Relaxed structures: CsAuClF2

Films of CsAuClF2 were cut with (010) or (100) faces. Each has the bulk's composition, and bare surfaces. Indices refer to the conventional cell of the ordered crystal (C2/m). The in-plane lattice was held at the bulk's, and all atoms relaxed.

CsAuClF2 (C2/m), relaxed in PBEsol:
{"group": "C2/m", "cell": {"a": 10.264, "b": 6.535, "c": 8.826, "beta": 113.94}, "sites": [["Au", "2a", 0, 0, 0], ["Au", "2d", 0, 0.5, 0.5], ["Cl", "4i", 0.2399, 0, 0.1275], ["Cs", "4i", 0.2153, 0, 0.7157], ["F", "8j", 0.0734, 0.2873, 0.4039]]}

CsAuClF2 (C2/m), relaxed in r2SCAN+SOC:
{"group": "C2/m", "cell": {"a": 10.033, "b": 6.576, "c": 9.039, "beta": 113.65}, "sites": [["Au", "2a", 0, 0, 0], ["Au", "2d", 0, 0.5, 0.5], ["Cl", "4i", 0.2461, 0, 0.1272], ["Cs", "4i", 0.213, 0, 0.7162], ["F", "8j", 0.0742, 0.288, 0.4051]]}

CsAuClF2 (C2/m), relaxed in HSE06 (doubtful: it relaxed to a cell whose proportions differ from the given one's by over 8%):
{"group": "C2/m", "cell": {"a": 11.016, "b": 6.722, "c": 8.841, "beta": 114.46}, "sites": [["Au", "2a", 0, 0, 0], ["Au", "2d", 0, 0.5, 0.5], ["Cl", "4i", 0.2267, 0, 0.1226], ["Cs", "4i", 0.2237, 0, 0.7119], ["F", "8j", 0.0767, 0.2958, 0.4149]]}

The (010) surface of CsAuClF2 (C2/m), 9.8 Å film, relaxed in r2SCAN:
30
Lattice="9.0088 0.1215 0 -4.1262 9.1609 0 0 0 22.3164" pbc="T T F"
F 3.352 0.828 6.61
F 1.531 8.455 6.61
Au 4.504 0.061 7.943
Cl 6.885 2.431 7.877
Au -2.063 4.58 7.916
Cl -2.002 6.852 7.877
Cs 1.36 2.529 7.95
Cs 3.522 6.754 7.95
F 3.358 0.791 9.339
F 1.525 8.491 9.339
F 3.605 4.004 9.748
F 1.277 5.278 9.748
Au 0 0 11.158
Cs 5.59 2.044 11.158
Cl 0.156 2.267 11.158
Au 2.441 4.641 11.158
Cl 4.727 7.016 11.158
Cs -0.707 7.239 11.158
F 3.605 4.004 12.568
F 1.277 5.278 12.568
F 3.358 0.791 12.977
F 1.525 8.491 12.977
Au 4.504 0.061 14.373
Cl 6.885 2.431 14.439
Cs 1.36 2.529 14.366
Au -2.063 4.58 14.4
Cs 3.522 6.754 14.366
Cl -2.002 6.852 14.439
F 3.352 0.828 15.707
F 1.531 8.455 15.707

The (010) surface of CsAuClF2 (C2/m), 9.8 Å film, relaxed in PBEsol:
30
Lattice="8.8216 0.0008 0 -4.1663 9.3854 0 0 0 22.3164" pbc="T T F"
F 3.257 0.774 6.615
F 1.399 8.612 6.615
Au 4.411 0 7.943
Cl 6.722 2.44 7.913
Au -2.083 4.693 7.936
Cl -2.067 6.946 7.913
Cs 1.333 2.512 7.985
Cs 3.322 6.874 7.985
F 3.271 0.736 9.336
F 1.384 8.65 9.336
F 3.462 4.001 9.754
F 1.193 5.385 9.754
Au 0 0 11.158
Cs 5.441 2.023 11.158
Cl 0.152 2.248 11.158
Au 2.328 4.693 11.158
Cl 4.504 7.138 11.158
Cs -0.785 7.363 11.158
F 3.462 4.001 12.563
F 1.193 5.385 12.563
F 3.271 0.736 12.981
F 1.384 8.65 12.981
Cs 1.333 2.512 14.332
Cs 3.322 6.874 14.332
Au 4.411 0 14.374
Cl 6.722 2.44 14.404
Au -2.083 4.693 14.381
Cl -2.067 6.946 14.404
F 3.257 0.774 15.701
F 1.399 8.612 15.701

The (010) surface of CsAuClF2 (C2/m), 9.8 Å film, relaxed in r2SCAN+SOC:
30
Lattice="9.0223 0.1189 0 -4.1349 9.1485 0 0 0 22.3164" pbc="T T F"
F 3.358 0.828 6.612
F 1.53 8.439 6.612
Au 4.511 0.059 7.943
Cl 6.897 2.427 7.875
Au -2.067 4.574 7.913
Cl -2.009 6.841 7.875
Cs 1.361 2.524 7.951
Cs 3.526 6.743 7.951
F 3.365 0.79 9.339
F 1.522 8.478 9.339
F 3.609 3.998 9.749
F 1.279 5.27 9.749
Au 0 0 11.158
Cs 5.599 2.042 11.158
Cl 0.151 2.262 11.158
Au 2.444 4.634 11.158
Cl 4.736 7.006 11.158
Cs -0.712 7.225 11.158
F 3.609 3.998 12.568
F 1.279 5.27 12.568
F 3.365 0.79 12.977
F 1.522 8.478 12.977
Au 4.511 0.059 14.373
Cl 6.897 2.427 14.441
Cs 1.361 2.524 14.366
Au -2.067 4.574 14.403
Cs 3.526 6.743 14.366
Cl -2.009 6.841 14.441
F 3.358 0.828 15.705
F 1.53 8.439 15.705

The (010) surface of CsAuClF2 (C2/m), 9.8 Å film, relaxed in HSE06:
30
Lattice="8.8315 -0.2205 0 -4.4064 10.1662 0 0 0 22.3164" pbc="T T F"
F 3.288 0.696 6.513
F 1.137 9.249 6.513
Au 4.416 -0.11 7.829
Cl 6.709 2.592 7.845
Au -2.203 5.083 7.847
Cl -2.284 7.354 7.845
Cs 1.356 2.514 7.889
Cs 3.069 7.431 7.889
F 3.312 0.669 9.21
F 1.113 9.276 9.21
F 3.22 4.088 9.782
F 1.205 5.858 9.782
Au 0 0 11.158
Cs 5.321 2.104 11.158
Cl 0.108 2.269 11.158
Au 2.213 4.973 11.158
Cl 4.317 7.677 11.158
Cs -0.895 7.842 11.158
F 3.22 4.088 12.534
F 1.205 5.858 12.534
F 3.312 0.669 13.106
F 1.113 9.276 13.106
Cs 1.356 2.514 14.428
Cs 3.069 7.431 14.428
Au 4.416 -0.11 14.487
Cl 6.709 2.592 14.472
Au -2.203 5.083 14.469
Cl -2.284 7.354 14.472
F 3.288 0.696 15.803
F 1.137 9.249 15.803

The (100) surface of CsAuClF2 (C2/m), 9.4 Å film, relaxed in r2SCAN:
20
Lattice="9.0088 0 0 0 6.5784 0 0 0 22.1945" pbc="T T F"
Cl 0.726 3.289 5.946
Cs 6.604 3.289 7.225
Au 1.374 3.289 8.114
F 4.85 1.4 8.775
F 4.85 5.178 8.775
Au 6.111 0 9.178
F 7.405 1.397 9.537
F 7.405 5.181 9.537
Cl 2.019 3.289 10.3
Cs 0.976 0 10.748
Cs 5.407 3.289 11.447
Cl 4.364 0 11.894
F 7.987 1.892 12.657
F 7.987 4.686 12.657
Au 0.272 3.289 13.017
F 1.533 1.889 13.419
F 1.533 4.689 13.419
Au 5.009 0 14.08
Cs 8.788 0 14.969
Cl 5.657 0 16.249

The (100) surface of CsAuClF2 (C2/m), 9.4 Å film, relaxed in PBEsol:
20
Lattice="8.8216 0 0 0 6.536 0 0 0 22.1945" pbc="T T F"
Cl 0.722 3.268 6.006
Cs 6.444 3.268 7.22
Au 1.344 3.268 8.163
F 4.674 1.398 8.69
F 4.674 5.138 8.69
Au 5.924 0 9.126
F 7.207 1.396 9.52
F 7.207 5.14 9.52
Cl 1.958 3.268 10.339
Cs 0.945 0 10.737
Cs 5.305 3.268 11.457
Cl 4.293 0 11.856
F 7.865 1.872 12.675
F 7.865 4.664 12.675
Au 0.327 3.268 13.069
F 1.576 1.87 13.505
F 1.576 4.666 13.505
Au 4.906 0 14.031
Cs 8.629 0 14.974
Cl 5.529 0 16.189

The (100) surface of CsAuClF2 (C2/m), 9.4 Å film, relaxed in r2SCAN+SOC:
20
Lattice="9.0223 0 0 0 6.5801 0 0 0 22.1945" pbc="T T F"
Cl 0.733 3.29 5.958
Cs 6.621 3.29 7.236
Au 1.38 3.29 8.121
F 4.862 1.401 8.781
F 4.862 5.179 8.781
Au 6.122 0 9.184
F 7.417 1.396 9.544
F 7.417 5.184 9.544
Cl 2.027 3.29 10.301
Cs 0.978 0 10.743
Cs 5.415 3.29 11.451
Cl 4.366 0 11.894
F 7.999 1.894 12.651
F 7.999 4.686 12.651
Au 0.271 3.29 13.011
F 1.531 1.889 13.413
F 1.531 4.691 13.413
Au 5.013 0 14.073
Cs 8.795 0 14.958
Cl 5.659 0 16.237

The (100) surface of CsAuClF2 (C2/m), 9.4 Å film, relaxed in HSE06:
20
Lattice="8.8363 0 0 0 6.7239 0 0 0 22.1945" pbc="T T F"
Cl 0.717 3.362 5.941
Cs 6.355 3.362 7.008
Au 1.354 3.362 8.115
F 4.664 1.379 8.408
F 4.664 5.345 8.408
Au 5.872 0 8.952
F 7.11 1.386 9.457
F 7.11 5.338 9.457
Cl 1.955 3.362 10.317
Cs 0.883 0 10.723
Cs 5.378 3.362 11.472
Cl 4.306 0 11.877
F 7.987 1.976 12.737
F 7.987 4.747 12.737
Au 0.389 3.362 13.242
F 1.597 1.983 13.786
F 1.597 4.741 13.786
Au 4.907 0 14.079
Cs 8.742 0 15.187
Cl 5.544 0 16.253
